Relaxed surfaces of RuP8F24Pt (C2)

Miller indices refer to the conventional cell with roughly a = 11.8 Å, b = 8.2 Å, c = 11.8 Å, beta = 91.5°. A slab's termination, or an adsorbate's site, needn't be the most stable one. Unless it was free, the lattice is the bulk crystal's, which may come from another functional.

A (10-1) slab (72 F, 24 P, 3 Pt and 3 Ru atoms), relaxed in r2SCAN+rVV10 with the first 38 atoms held:
102
Lattice="8.1375 0 0 0 16.1034 0 0 0 28.0897" pbc="T T F"
F 1.178 6.963 11.502
F 6.889 9.403 11.601
F 2.821 2.71 12.509
F 5.247 5.15 12.608
P 6.856 1.268 12.73
F 5.304 1.168 12.828
F 6.975 2.821 12.764
P 1.295 14.809 12.809
F 2.918 11.042 12.92
F 5.254 13.374 12.856
F 2.845 14.943 12.917
F 1.269 5.15 12.983
P 1.389 6.705 13.033
F 2.945 6.815 13.032
F 1.194 13.266 12.999
F 5.184 9.398 13.208
P 6.738 9.51 13.156
F 6.864 11.062 13.253
Pt 0.002 0.024 14.045
Ru 0.003 8.075 14.045
F 6.864 5.089 14.837
P 6.738 6.641 14.934
F 5.184 6.753 14.882
F 1.194 2.884 15.09
F 2.945 9.336 15.058
P 1.389 9.445 15.057
F 1.269 11.001 15.106
F 2.845 1.207 15.173
F 5.254 2.777 15.233
F 2.918 5.109 15.169
P 1.295 1.341 15.281
F 6.975 13.33 15.326
F 5.304 14.983 15.261
P 6.856 14.883 15.36
F 5.247 11.001 15.482
F 2.821 13.441 15.581
F 6.889 6.747 16.488
F 1.178 9.187 16.587
F 2.976 13.138 7.18
F 5.335 10.764 7.311
F 5.214 2.828 7.549
F 2.782 5.498 7.654
P 2.83 13.29 8.724
F 1.282 13.149 8.811
F 2.922 14.842 8.8
P 5.423 10.719 8.867
F 5.31 9.176 9.046
F 6.969 10.851 9.001
F 5.308 1.084 9.126
P 5.434 2.632 9.085
F 6.984 2.746 9.095
F 1.044 5.501 9.239
P 2.593 5.6 9.204
F 2.735 7.142 9.335
Ru 4.019 4.087 9.954
Pt 4.106 12.054 10.065
F 2.693 1.145 10.775
P 2.648 2.701 10.947
F 1.093 2.874 10.937
F 6.954 5.27 11.011
P 5.393 5.38 11.06
F 5.294 6.943 11.102
F 5.269 14.933 11.098
F 6.995 1.072 11.191
F 6.926 13.267 11.206
F 1.256 10.913 11.257
P 5.373 13.391 11.303
F 1.188 14.84 11.253
F 2.932 9.274 11.368
P 2.809 10.829 11.38
P 2.809 5.322 16.709
F 2.932 6.877 16.722
F 1.188 1.31 16.836
P 5.373 2.76 16.787
F 1.256 5.237 16.832
F 6.926 2.883 16.884
F 6.995 15.078 16.899
F 5.269 1.218 16.992
F 5.294 9.208 16.988
P 5.393 10.771 17.03
F 6.954 10.881 17.078
P 2.648 13.449 17.142
F 1.093 13.276 17.153
F 2.693 15.006 17.315
Pt 4.106 4.097 18.024
Ru 4.019 12.063 18.136
F 2.735 9.009 18.754
P 2.593 10.551 18.886
F 1.044 10.65 18.85
F 5.31 6.975 19.044
F 6.984 13.404 18.994
P 5.434 13.519 19.005
F 5.308 15.066 18.964
F 6.969 5.3 19.088
P 5.423 5.432 19.223
F 2.922 1.308 19.29
F 1.282 3.002 19.278
P 2.83 2.861 19.366
F 2.782 10.653 20.435
F 5.214 13.323 20.541
F 5.335 5.387 20.778
F 2.976 3.012 20.91

A (20-1) slab (72 F, 24 P, 3 Pt and 3 Ru atoms), relaxed in r2SCAN+rVV10 with the first 67 atoms held:
102
Lattice="8.1375 0 0 -4.0687 12.7051 0 0 0 32.8463" pbc="T T F"
P 2.787 11.827 11.636
F 1.235 11.702 11.698
F 2.821 0.561 11.877
F 5.338 5.033 11.897
F 6.975 0.587 12.155
F 1.178 4.916 12.254
Pt 4.071 10.234 12.495
F 5.247 2.848 12.736
F 2.906 7.176 12.835
F 1.269 2.73 13.093
F -1.248 7.202 13.112
F 1.235 8.767 13.292
P 2.787 8.641 13.354
P 1.389 4.192 13.626
F 2.945 4.296 13.66
F -1.224 11.005 13.937
P -2.773 11.099 14.082
F -2.875 12.624 14.384
F 1.185 12.477 14.486
F 5.184 6.694 14.637
P -1.399 6.817 14.622
F 6.864 2.091 14.833
F 2.918 8.345 14.878
Ru 0.003 5.176 15.017
F 2.918 2.006 15.156
F -1.273 8.26 15.201
P 6.738 3.535 15.411
F 5.184 3.658 15.397
F -2.884 10.58 15.548
F 1.194 10.433 15.65
P 1.295 11.958 15.952
F 2.845 12.052 16.097
F 2.945 6.055 16.374
P 1.389 6.16 16.407
F 1.235 1.585 16.742
P 2.787 1.71 16.68
F 6.889 3.149 16.922
F 1.269 7.621 16.941
F 2.906 3.175 17.199
F 5.247 7.504 17.298
Pt 4.071 0.117 17.539
F 1.178 5.435 17.78
F -1.163 9.764 17.879
F 5.338 5.318 18.137
F 2.821 9.79 18.157
F -2.834 11.355 18.336
P -1.281 11.229 18.398
P 5.458 6.78 18.671
F -1.124 6.884 18.705
F 6.914 0.888 18.981
P 5.364 0.981 19.126
F 5.263 2.506 19.428
F 1.185 2.36 19.53
F 1.116 9.282 19.681
P 2.67 9.405 19.667
F 2.795 4.679 19.877
F -1.15 10.933 19.922
Ru 4.072 7.764 20.061
F -1.15 4.594 20.2
F 2.795 10.848 20.245
F 1.116 6.246 20.442
P 2.67 6.123 20.456
F 5.254 0.463 20.592
F 1.194 0.316 20.694
P 1.295 1.841 20.996
F 2.845 1.934 21.141
F -1.124 8.643 21.418
F 5.208 2.257 7.232
F 5.265 0.114 8.198
F 2.796 4.803 8.159
P 5.401 1.598 8.636
F 6.951 1.687 8.703
F -2.922 9.835 9.44
F 1.033 4.331 9.642
P 2.584 4.414 9.66
F -1.452 12.388 9.722
Ru 3.989 2.717 9.905
F 2.915 12.114 10.11
F 2.738 5.833 10.274
P 2.615 1.089 10.412
F 1.065 1.28 10.502
F 5.306 7.824 10.651
P -2.765 9.358 10.913
F -1.22 9.501 11.035
F 6.95 3.444 11.245
P 5.393 3.568 11.347
P -2.677 8.761 21.454
P -1.273 4.294 21.725
F 5.311 4.167 21.799
F -2.795 10.238 21.935
F 2.814 5.741 21.968
F -1.164 5.762 22.242
Pt 0.018 2.712 22.587
F 5.237 8.084 22.845
F 2.892 12.378 22.914
F 5.323 1.289 23.427
P 6.871 1.124 23.471
F 2.897 3.473 23.953
P 1.355 3.574 24.144
F 1.265 5.093 24.472
F 7.013 0.787 24.985
F 1.278 3.03 25.601

A (001) slab (24 F, 8 P, 1 Pt and 1 Ru atoms), relaxed in r2SCAN+rVV10 with the first 12 atoms held:
34
Lattice="6.9782 0 0 2.2336 6.6111 0 0 0 25.6207" pbc="T T F"
F 6.538 6.142 10.913
F 1.664 2.756 11.18
F 4.349 4.494 11.407
P 3.479 5.782 11.523
F 4.359 6.569 12.543
F 2.442 5.224 12.555
F 4.555 1.838 12.659
F 6.458 3.218 12.766
P 5.542 2.4 13.725
F 6.449 1.14 13.865
F 1.817 2.774 14.271
F 6.409 6.058 14.448
F 1.825 4.615 7.236
F 3.717 6.006 7.215
P 2.86 5.198 8.241
F 3.784 3.956 8.372
F 6.363 6.036 8.58
F 1.473 2.524 8.854
P 4.981 0.18 9.655
F 4.16 1.511 9.674
Ru 0.18 0.062 9.827
P 7.634 2.178 10.146
F 6.647 3.378 10.085
F 2.178 0.067 15.529
P 2.546 3.435 15.478
Pt 4.764 3.423 15.535
F 1.792 4.8 15.473
P 5.466 5.528 15.57
F 1.733 2.757 16.625
F 6.285 6.037 16.796
F 6.378 1.112 17.229
P 5.492 2.384 17.367
F 4.454 1.831 18.386
F 6.381 3.174 18.37

A (11-2) slab (72 F, 24 P, 3 Pt and 3 Ru atoms), relaxed in r2SCAN+rVV10 with the first 63 atoms held:
102
Lattice="6.9782 0 0 -2.4053 17.4535 0 0 0 30.6923" pbc="T T F"
P 1.094 4.664 11.423
F 3.061 8.868 11.492
F 0.214 3.404 11.691
Pt 2.149 16.281 11.727
P 4.37 16.312 11.695
F 4.877 7.431 11.837
F 2.869 1.647 11.933
F 0.224 5.721 12.169
F 3.114 12.236 12.199
F 2.131 4.421 12.571
P 3.907 8.309 12.685
F 0.513 9.072 12.803
F -1.805 16.122 13.018
F 2.909 7.192 13.122
F 5.001 13.284 13.106
F 0.527 11.386 13.281
F 5.142 2.559 13.474
P 3.975 12.179 13.506
P -0.331 10.12 13.592
P 1.431 15.92 13.795
F 0.139 1.361 13.917
Ru 4.469 10.072 13.868
F 5.094 5.813 14.031
F 0.582 14.654 14.119
F 3.033 13.047 14.396
F 0.527 16.973 14.506
P 6.074 2.233 14.681
F 0.018 6.934 14.844
F 2.499 15.76 14.919
F 0.269 9.823 15.008
F 2.795 2.849 15.11
F 5.231 1.078 15.298
P 6.009 5.815 15.292
F 2.756 5.177 15.466
P 3.328 9.701 15.705
F -1.684 13.905 15.774
Pt -0.19 3.865 16.009
P 2.031 3.896 15.977
F 2.448 8.441 15.973
F 0.133 12.468 16.119
F 5.102 6.684 16.215
F 2.457 10.758 16.451
F -1.63 17.273 16.481
F 4.365 9.458 16.853
P -0.838 13.346 16.967
F 2.746 14.109 17.085
F 2.834 3.706 17.3
F 2.662 0.867 17.388
F 5.143 12.229 17.404
F 2.76 16.423 17.563
F 0.398 7.596 17.756
P -0.77 17.216 17.788
P 1.902 15.157 17.874
P 6.07 3.504 18.077
Ru -0.276 15.109 18.15
F 2.373 6.398 18.199
F 0.349 10.85 18.313
F 5.221 2.237 18.401
F 0.694 0.63 18.678
F 5.166 4.556 18.788
P 1.33 7.27 18.962
F 2.252 11.971 19.125
F 0.16 3.344 19.2
F 4.444 4.308 7.151
F 0.476 3.89 7.26
F 2.24 2.395 7.524
F 4.454 6.602 7.587
F 0.581 7.121 7.929
P 4.056 5.28 8.296
P 1.413 3.382 8.411
F 2.369 8.307 8.834
F 0.405 2.354 9.022
F 5.315 5.101 9.206
P 1.493 7.065 9.204
F 0.556 14.967 9.168
Ru 2.235 5.045 9.555
F 2.897 0.815 9.728
F 2.494 13.743 9.69
F 0.491 7.772 10.174
P 1.438 14.634 10.405
F 4.785 1.91 10.595
F -1.839 15.269 10.827
P 3.785 0.787 11.008
F 0.561 13.5 11.014
F 0.524 0.139 11.183
F 2.497 14.866 19.292
F 5.04 7.894 19.353
F 0.49 6.113 19.581
P 1.269 10.847 19.57
F 4.998 10.221 19.728
P -1.458 14.748 19.968
P 4.274 8.935 20.226
F 4.664 13.474 20.232
Pt 2.057 8.9 20.283
F 0.371 11.718 20.502
F 4.615 15.798 20.678
F -0.434 14.549 21.131
F 5.084 8.735 21.546
P 1.374 8.527 22.369
F 0.49 7.283 22.672
F 0.513 9.602 23.093
F 2.443 8.315 23.481

A (11-3) slab (96 F, 32 P, 4 Pt and 4 Ru atoms), relaxed in r2SCAN+rVV10 with the first 72 atoms held:
136
Lattice="6.9782 0 0 -0.1717 22.8946 0 0 0 29.7527" pbc="T T F"
F 0.257 20.257 11.432
P 3.836 0.081 11.617
P 6.009 7.58 11.713
P 6.074 3.947 11.782
F 2.448 10.287 11.89
F 2.457 12.652 11.927
P 6.141 15.292 11.949
F 2.746 16.063 11.923
F 2.756 6.985 12.003
F 2.76 18.425 11.96
P 6.208 19.247 12.032
F 2.933 1.249 12.118
F 2.795 4.632 12.088
F 2.815 21.793 12.171
F 5.102 8.606 12.457
P 1.902 17.24 12.502
F 5.231 2.927 12.605
F 4.365 11.45 12.565
F 5.143 14.276 12.588
F 4.904 0.134 12.75
P 2.031 5.823 12.744
F 5.267 20.266 12.744
Pt 6.788 5.798 12.782
Ru 6.703 17.245 12.781
F 0.349 13.091 13.738
F 0.398 9.791 13.8
F 2.503 17.213 13.948
F 0.549 21.366 13.937
F 0.775 1.913 14.002
F 2.834 5.884 14.079
F 2.252 14.345 14.327
F 2.373 8.696 14.459
F 2.366 20.02 14.545
F 2.662 3.112 14.697
P 5.562 17.224 14.656
P 6.07 5.83 14.881
P 1.33 9.696 15.046
P 1.265 13.329 14.977
F 5.165 1.28 15.224
F 4.682 16.037 15.155
F 4.691 18.401 15.191
P 1.396 21.041 15.214
F 4.98 21.812 15.187
P 1.635 2.102 15.297
F 4.99 12.734 15.267
F 5.221 4.647 15.436
F 5.166 6.998 15.382
F 5.029 10.381 15.352
F 0.358 14.355 15.721
P 4.308 0.094 15.766
F 6.598 17.2 15.829
F 0.487 8.676 15.869
F 0.398 20.025 15.852
Ru 2.13 0.099 16.046
F 0.694 3.12 16.008
F 0.16 5.883 16.014
Pt 2.043 11.547 16.046
P 4.265 11.572 16.009
F 2.583 18.84 17.003
F 2.631 15.54 17.064
F 4.908 0.067 17.212
F 2.955 4.221 17.201
F 3.008 7.662 17.266
F 5.068 11.633 17.344
F 4.486 20.094 17.591
F 4.606 14.445 17.723
F 4.771 2.874 17.809
P 0.989 0.079 17.92
F 4.896 8.861 17.961
P 1.325 11.579 18.145
P 3.498 19.078 18.241
P 3.563 15.445 18.31
F 2.934 1.615 7.134
F 6.71 10.302 7.302
F 6.74 12.637 7.303
F 2.77 21.143 7.272
F 2.727 9.937 7.457
F 2.83 13.227 7.518
F 4.831 2.818 7.827
F 4.486 8.512 7.997
F 4.714 20.043 8.004
P 6.32 11.474 8.24
F 4.64 14.546 8.156
P 3.796 1.814 8.415
P 3.661 21.054 8.545
F 0.529 1.204 8.749
P 3.661 9.649 8.684
P 3.756 13.411 8.77
F 0.389 21.753 8.868
F 2.881 2.838 9.148
F 0.591 11.458 9.182
F 2.79 20.055 9.363
Pt 4.547 0.031 9.519
P 6.765 0.056 9.501
F 2.648 8.753 9.471
Ru 4.487 11.492 9.502
F 2.771 14.306 9.591
F 5.156 4.042 10.527
F 5.112 7.355 10.46
F 5.305 15.609 10.666
F 5.354 19.054 10.736
F 0.576 0.135 10.844
F 0.028 8.598 11.079
F 0.144 2.951 11.2
F 0.138 14.266 11.292
P 3.335 11.474 11.403
F 0.44 4.684 18.421
F 0.437 7.047 18.42
F -0.059 21.783 18.416
F 0.114 1.252 18.454
P 3.82 3.923 18.472
F 0.249 18.493 18.512
P 3.882 7.827 18.554
F 0.415 12.752 18.615
F 0.291 16.137 18.577
F 0.456 10.398 18.668
P 6.567 5.864 18.973
F 2.6 20.109 18.989
F 2.031 0.058 19.083
F 2.839 2.909 19.146
F 2.724 14.422 19.133
P 6.503 17.322 19.24
Ru 4.402 5.853 19.338
F 2.953 8.845 19.291
F 2.361 11.623 19.306
Pt 4.286 17.295 19.304
F 0.174 5.865 20.427
F 0.335 17.371 20.575
P 3.157 5.846 21.158
P 3.602 17.319 21.422
F 2.264 4.666 21.635
F 2.277 7.027 21.656
F 2.74 18.509 21.932
F 2.718 16.153 21.953
F 4.178 5.827 22.34
F 4.67 17.319 22.556
